Relaxed structures: P63mc BeO(11-20) on F-43m ScPtSb(100)

2 cells of BeO(11-20) on 2 of ScPtSb(100), with [1-10-1] along [001]; the film is strained by +2.6% and −3.8% in the plane and +0.8% along its normal. The learned potential PET-MAD placed the film on the substrate, for up to three pairs of terminations. DFT then relaxed up to 6 Å on each side of the interface, with the rest of the substrate held and the rest of the film rigid, and the same atoms of each slab alone.

The interface (48 Be, 48 O, 14 Pt, 14 Sb and 14 Sc atoms), relaxed in r2SCAN+rVV10:
138
Lattice="4.482 4.482 0 -4.482 4.482 0 0 0 51.2" pbc="T T F"
Pt -2.237 4.48 6.749
Sb 2.245 2.415 7.741
Sb 2.243 6.547 7.746
Sc 0.034 4.483 7.929
Sc 4.453 4.484 7.927
Pt 0.003 2.242 9.447
Pt 0.002 6.724 9.448
Sc -2.237 2.239 11.007
Sc 2.244 2.247 11.008
Sb -4.476 4.483 11.03
Sb -0.001 4.483 11.029
Pt -2.241 4.482 12.595
Pt 2.241 4.482 12.595
Sc 0 0 14.179
Sb -2.241 2.241 14.179
Sb 2.241 2.241 14.179
Sc 0 4.482 14.179
Pt 0 2.241 15.764
Pt 0 6.723 15.764
Sb 0 0 17.349
Sc -2.241 2.241 17.349
Sc 2.241 2.241 17.349
Sb 0 4.482 17.349
Pt -2.241 4.482 18.933
Pt 2.241 4.482 18.933
Sc 0 0 20.518
Sb -2.241 2.241 20.518
Sb 2.241 2.241 20.518
Sc 0 4.482 20.518
Pt 0 2.241 22.102
Pt 0 6.723 22.102
Sc -2.253 2.257 23.679
Sc 2.222 2.253 23.684
Sb -0.027 4.491 23.668
Sb 4.454 4.492 23.687
Pt -2.274 4.519 25.239
Pt 2.208 4.475 25.231
Sc -0.028 4.592 26.795
Sb 2.017 6.75 26.809
Sb -2.186 6.75 26.89
Sc -0.057 8.864 26.91
Pt -0.116 2.278 27.925
O 0.177 8.613 29.602
Be 0.898 1.078 29.723
O 0.186 4.177 29.673
O -2.035 5.555 29.766
O 2.43 5.559 29.773
Be -1.355 4.214 29.864
Be 3.14 4.22 29.881
Be 0.913 5.519 29.881
Be -1.441 1.869 31.017
O 0.231 1.867 31.015
O -2.014 3.365 31.027
Be 0.795 3.362 30.987
O 2.469 3.365 31.029
Be -1.456 6.34 31.005
O 0.23 6.365 31.021
Be 0.793 7.869 30.956
Be 0.798 1.138 32.381
Be -1.453 4.116 32.398
O 0.231 4.107 32.369
Be 3.033 4.115 32.402
O -2.008 5.628 32.4
Be 0.796 5.625 32.401
O 2.472 5.628 32.401
O 0.229 8.588 32.358
Be -1.449 1.877 33.74
O 0.228 1.865 33.733
O -2.015 3.391 33.738
Be 0.789 3.379 33.732
O 2.468 3.39 33.739
Be -1.452 6.358 33.739
O 0.227 6.35 33.737
Be 0.789 7.865 33.727
Be 0.791 1.139 35.09
Be -1.451 4.122 35.089
O 0.227 4.103 35.09
Be 3.031 4.122 35.089
O -2.014 5.635 35.089
Be 0.791 5.621 35.09
O 2.468 5.635 35.089
O 0.227 8.585 35.09
Be -1.451 1.881 36.443
O 0.227 1.862 36.445
O -2.014 3.394 36.444
Be 0.791 3.38 36.445
O 2.468 3.394 36.444
O 0.227 6.344 36.445
Be -1.451 6.363 36.443
Be 0.791 7.862 36.445
Be 0.791 1.139 37.8
Be -1.451 4.122 37.798
O 0.227 4.103 37.8
Be 3.031 4.122 37.798
O -2.014 5.635 37.798
Be 0.791 5.621 37.8
O 2.468 5.635 37.798
O 0.227 8.585 37.8
Be -1.451 1.881 39.153
O 0.227 1.862 39.155
O -2.014 3.394 39.153
Be 0.791 3.38 39.155
O 2.468 3.394 39.153
O 0.227 6.344 39.155
Be -1.451 6.363 39.153
Be 0.791 7.862 39.155
Be 0.791 1.139 40.51
Be -1.451 4.122 40.508
O 0.227 4.103 40.51
Be 3.031 4.122 40.508
O -2.014 5.635 40.508
Be 0.791 5.621 40.51
O 2.468 5.635 40.508
O 0.227 8.585 40.51
Be -1.446 1.885 41.84
Be 0.795 3.374 41.842
Be -1.446 6.367 41.84
Be 0.795 7.856 41.842
O 0.228 1.86 41.857
O -2.013 3.399 41.858
O 2.469 3.399 41.858
O 0.228 6.342 41.857
Be 0.79 1.124 43.248
Be -1.452 4.136 43.248
O 0.229 4.104 43.219
Be 3.03 4.136 43.248
O -2.012 5.637 43.217
Be 0.79 5.606 43.248
O 2.47 5.637 43.217
O 0.229 8.586 43.219
Be -1.32 2.036 44.352
Be 0.922 3.221 44.355
Be -1.32 6.518 44.352
Be 0.922 7.703 44.355
O 0.192 1.888 44.534
O -2.048 3.37 44.535
O 2.434 3.37 44.535
O 0.192 6.37 44.534

The strained slab of P63mc BeO(11-20) alone (48 Be and 48 O atoms), relaxed in r2SCAN+rVV10:
96
Lattice="4.482 4.482 0 -4.482 4.482 0 0 0 28" pbc="T T F"
O 0.069 4.227 6.577
O -2.172 5.704 6.577
O 2.31 5.704 6.577
O 0.069 8.709 6.577
Be 0.798 1.078 6.751
Be -1.443 4.371 6.751
Be 3.039 4.371 6.751
Be 0.798 5.56 6.751
Be -1.575 1.988 7.858
O 0.11 1.958 7.894
O -2.131 3.491 7.894
Be 0.666 3.462 7.858
O 2.351 3.491 7.894
O 0.11 6.44 7.894
Be -1.575 6.47 7.858
Be 0.666 7.944 7.858
Be 0.674 1.231 9.274
Be -1.567 4.218 9.274
O 0.112 4.197 9.26
Be 2.915 4.218 9.274
O -2.129 5.734 9.26
Be 0.674 5.713 9.274
O 2.353 5.734 9.26
O 0.112 8.679 9.26
Be -1.569 1.975 10.609
O 0.109 1.96 10.614
O -2.132 3.489 10.614
Be 0.672 3.474 10.61
O 2.35 3.489 10.614
O 0.109 6.442 10.614
Be -1.569 6.457 10.609
Be 0.672 7.956 10.61
Be 0.673 1.234 11.966
Be -1.569 4.217 11.964
O 0.11 4.199 11.966
Be 2.913 4.217 11.964
O -2.131 5.73 11.964
Be 0.673 5.716 11.966
O 2.35 5.73 11.964
O 0.11 8.681 11.966
Be -1.569 1.976 13.319
O 0.11 1.958 13.321
O -2.132 3.489 13.319
Be 0.673 3.475 13.321
O 2.35 3.489 13.319
O 0.109 6.44 13.321
Be -1.569 6.458 13.319
Be 0.673 7.957 13.321
Be 0.673 1.234 14.675
Be -1.569 4.217 14.674
O 0.11 4.199 14.675
Be 2.913 4.217 14.674
O -2.131 5.73 14.674
Be 0.673 5.716 14.675
O 2.35 5.73 14.674
O 0.11 8.681 14.675
Be -1.569 1.976 16.029
O 0.11 1.958 16.03
O -2.132 3.489 16.029
Be 0.673 3.475 16.03
O 2.35 3.489 16.029
O 0.109 6.44 16.03
Be -1.569 6.458 16.029
Be 0.673 7.957 16.03
Be 0.673 1.234 17.385
Be -1.569 4.217 17.383
O 0.11 4.199 17.385
Be 2.913 4.217 17.383
O -2.131 5.73 17.384
Be 0.673 5.716 17.385
O 2.35 5.73 17.384
O 0.11 8.681 17.385
Be -1.564 1.98 18.715
O 0.111 1.955 18.732
O -2.131 3.495 18.733
Be 0.677 3.47 18.717
O 2.352 3.495 18.733
O 0.111 6.437 18.732
Be -1.564 6.463 18.715
Be 0.677 7.952 18.717
Be 0.672 1.22 20.124
Be -1.57 4.231 20.124
O 0.111 4.2 20.094
Be 2.912 4.231 20.124
O -2.13 5.733 20.092
Be 0.672 5.702 20.124
O 2.352 5.733 20.092
O 0.111 8.682 20.094
Be -1.438 2.132 21.227
Be 0.804 3.316 21.23
Be -1.438 6.614 21.227
Be 0.804 7.798 21.23
O 0.074 1.984 21.409
O -2.166 3.466 21.41
O 2.316 3.465 21.41
O 0.074 6.466 21.409
